Relaxed structures from a DFT study of the ligand transfer F* + BBr3 → Br* + BFBr2, which hands Br to a top Al atom (originally bonded to 3 O and 3 F) on fluorinated α-Al2O3(0001), with 15.3 F per nm²

They can include metastable forms and reference structures, such as a clean host or a free molecule. Learned potentials proposed many of the starting structures, and made any amorphous part.

A slab (Al42BBr3F42O42), relaxed in r2SCAN+rVV10 with the first 28 atoms held:
130
Lattice="12.5758 0 0 -6.2879 10.891 0 0 0 25" pbc="T T F"
F 10.91 0.639 6
F 1.387 1.123 6.001
F 3.873 1.349 6.001
F 6.419 2.195 6.001
F 9.472 2.679 6
F -0.618 2.905 6
F 1.928 3.751 6
F 4.981 4.235 6
F 7.466 4.461 6
F -2.563 5.307 6
F 0.489 5.791 6
F 2.975 6.017 6
F 5.521 6.863 6
F -4.002 7.347 6
F -1.516 7.573 6
F 1.03 8.419 6.001
F 4.082 8.903 6
F 6.568 9.129 6
F -3.462 9.975 6
F -0.409 10.459 6
F 2.077 10.684 6
Al 5.391 1.038 6.824
Al 0.899 2.593 6.824
Al 8.984 4.149 6.824
Al 4.492 5.705 6.824
Al 0.001 7.261 6.824
Al -4.491 8.817 6.824
Al 3.594 10.373 6.824
Al 2.696 0.519 7.153
Al 10.78 2.075 7.152
Al 6.289 3.63 7.153
Al 1.798 5.186 7.153
Al -2.694 6.742 7.153
Al 5.391 8.298 7.153
Al 0.899 9.854 7.153
O 4.28 0.076 8.066
O 6.778 0.556 8.066
O 9.604 0.924 8.065
O -0.212 1.632 8.065
O 2.287 2.112 8.066
O 5.113 2.48 8.066
O 7.873 3.188 8.066
O 10.371 3.668 8.066
O 0.622 4.036 8.065
O 3.382 4.744 8.066
O 5.88 5.224 8.066
O 8.706 5.591 8.066
O -1.11 6.3 8.066
O 1.388 6.78 8.066
O 4.215 7.147 8.066
O 6.975 7.855 8.066
O -3.103 8.335 8.066
O -0.277 8.703 8.066
O 2.483 9.411 8.066
O 4.982 9.891 8.066
O -4.768 10.259 8.066
Al 0.001 0 8.881
Al 8.085 1.556 8.881
Al 3.594 3.112 8.882
Al -0.897 4.668 8.88
Al 7.187 6.224 8.881
Al 2.696 7.779 8.881
Al -1.796 9.335 8.881
Al 5.39 1.038 9.426
Al 0.9 2.593 9.425
Al 8.983 4.149 9.425
Al 4.492 5.705 9.426
Al 0 7.261 9.426
Al -4.491 8.817 9.426
Al 3.594 10.372 9.425
O 8.362 0.113 10.241
O 11.188 0.482 10.24
O 1.113 0.961 10.241
O 3.87 1.668 10.242
O 6.697 2.039 10.241
O 9.197 2.516 10.241
O -0.621 3.226 10.238
O 2.206 3.594 10.242
O 4.706 4.073 10.242
O 7.463 4.781 10.242
O -2.286 5.151 10.241
O 0.215 5.629 10.242
O 2.972 6.336 10.242
O 5.799 6.706 10.242
O 8.299 7.185 10.243
O -1.52 7.892 10.243
O 1.307 8.262 10.241
O 3.807 8.74 10.241
O 6.565 9.448 10.242
O -3.185 9.818 10.243
O -0.685 10.296 10.241
Al 2.695 0.519 11.164
Al 10.781 2.076 11.156
Al 6.289 3.631 11.163
Al 1.798 5.186 11.163
Al -2.694 6.742 11.163
Al 5.39 8.298 11.163
Al 0.899 9.854 11.161
Al 0 0.001 11.477
Al 8.084 1.556 11.476
Al 3.594 3.112 11.477
Al -0.897 4.668 11.476
Al 7.187 6.224 11.477
Al 2.696 7.779 11.476
Al -1.796 9.335 11.477
F 7.051 0.402 12.305
F 9.601 1.239 12.31
F -0.484 1.476 12.302
F 2.565 1.957 12.311
F 5.109 2.798 12.311
F 7.6 3.025 12.31
F -1.929 3.513 12.303
F 0.617 4.353 12.309
F 3.108 4.581 12.31
F 6.158 5.069 12.311
F 8.701 5.91 12.312
F -1.385 6.135 12.312
F 1.666 6.625 12.311
F 4.211 7.465 12.309
F 6.702 7.693 12.31
F -2.825 8.18 12.312
F -0.281 9.023 12.312
F 2.21 9.249 12.308
F 5.257 9.738 12.309
F -4.775 10.579 12.313
F -2.283 10.803 12.312
Br 9.433 2.988 15.44
Br 2.131 10.755 15.435
B 9.829 1.133 15.47
Br 11.633 0.543 15.552

A slab (Al42BrF41O42), relaxed in r2SCAN+rVV10 with the first 28 atoms held:
126
Lattice="12.5758 0 0 -6.2879 10.891 0 0 0 25" pbc="T T F"
F 10.91 0.639 6
F 1.387 1.123 6.001
F 3.873 1.349 6.001
F 6.419 2.195 6.001
F 9.472 2.679 6
F -0.618 2.905 6
F 1.928 3.751 6
F 4.981 4.235 6
F 7.466 4.461 6
F -2.563 5.307 6
F 0.489 5.791 6
F 2.975 6.017 6
F 5.521 6.863 6
F -4.002 7.347 6
F -1.516 7.573 6
F 1.03 8.419 6.001
F 4.082 8.903 6
F 6.568 9.129 6
F -3.462 9.975 6
F -0.409 10.459 6
F 2.077 10.684 6
Al 5.391 1.038 6.824
Al 0.899 2.593 6.824
Al 8.984 4.149 6.824
Al 4.492 5.705 6.824
Al 0.001 7.261 6.824
Al -4.491 8.817 6.824
Al 3.594 10.373 6.824
Al 6.292 3.628 7.148
Al 1.795 5.19 7.146
Al -2.694 6.738 7.145
Al 0.902 9.859 7.148
Al 2.671 0.511 7.161
Al 10.796 2.059 7.166
Al 5.395 8.324 7.16
O 9.577 0.933 8.041
O 2.309 2.138 8.04
O 6.98 7.821 8.043
O 4.272 0.081 8.084
O 6.767 0.559 8.07
O -0.2 1.643 8.087
O 5.111 2.478 8.077
O 7.866 3.191 8.069
O 10.372 3.666 8.073
O 0.63 4.053 8.07
O 3.379 4.755 8.073
O 5.876 5.21 8.065
O 8.714 5.581 8.064
O -1.103 6.3 8.07
O 1.395 6.782 8.075
O 4.217 7.146 8.071
O -3.095 8.317 8.055
O -0.273 8.703 8.068
O 2.47 9.415 8.06
O 4.977 9.902 8.081
O -4.768 10.249 8.089
Al 8.082 1.559 8.878
Al 3.59 3.12 8.857
Al -0.898 4.666 8.877
Al 7.195 6.199 8.864
Al 2.701 7.8 8.869
Al -1.799 9.32 8.862
Al -0.008 0.012 9.133
Al 5.388 1.042 9.428
Al 0.902 2.601 9.399
Al 8.992 4.139 9.429
Al 4.487 5.698 9.407
Al 0.012 7.264 9.429
Al -4.523 8.788 9.385
Al 3.606 10.413 9.404
O 8.347 0.121 10.235
O 11.127 0.507 10.219
O 1.182 1.037 10.2
O 9.195 2.518 10.248
O 4.709 4.07 10.241
O -2.28 5.153 10.243
O 5.803 6.673 10.222
O 8.305 7.165 10.232
O 3.816 8.766 10.219
O 6.582 9.391 10.207
O -3.184 9.753 10.211
O -0.696 10.303 10.249
O 3.842 1.67 10.289
O 6.685 2.043 10.254
O -0.602 3.233 10.255
O 2.211 3.617 10.26
O 7.47 4.774 10.251
O 0.227 5.643 10.266
O 3.006 6.358 10.275
O -1.505 7.89 10.252
O 1.316 8.271 10.255
Al 2.632 0.415 10.951
Al 5.451 8.297 10.971
Al 10.829 2.004 11.122
Al 6.298 3.63 11.166
Al 1.805 5.222 11.17
Al -2.691 6.744 11.156
Al 0.898 9.875 11.157
Al 3.597 3.145 11.442
Al 8.114 1.564 11.475
Al -0.906 4.658 11.471
Al 7.192 6.239 11.472
Al 2.733 7.831 11.473
Al -1.792 9.342 11.47
F -2.364 10.844 12.239
F 7.068 0.422 12.316
F 9.634 1.237 12.319
F 5.07 2.809 12.328
F 7.59 3.02 12.326
F -1.924 3.491 12.295
F 0.621 4.367 12.338
F 3.114 4.586 12.327
F 6.157 5.084 12.311
F 8.694 5.937 12.327
F -1.391 6.125 12.319
F 1.74 6.656 12.342
F 4.299 7.751 12.319
F 6.685 7.755 12.256
F -2.82 8.195 12.314
F -0.29 9.062 12.331
F 2.208 9.284 12.313
F -4.75 10.707 12.438
F -0.404 1.614 12.455
F 2.414 2.098 12.484
Al 1.043 1.246 13.241
Br 1.041 1.383 15.437
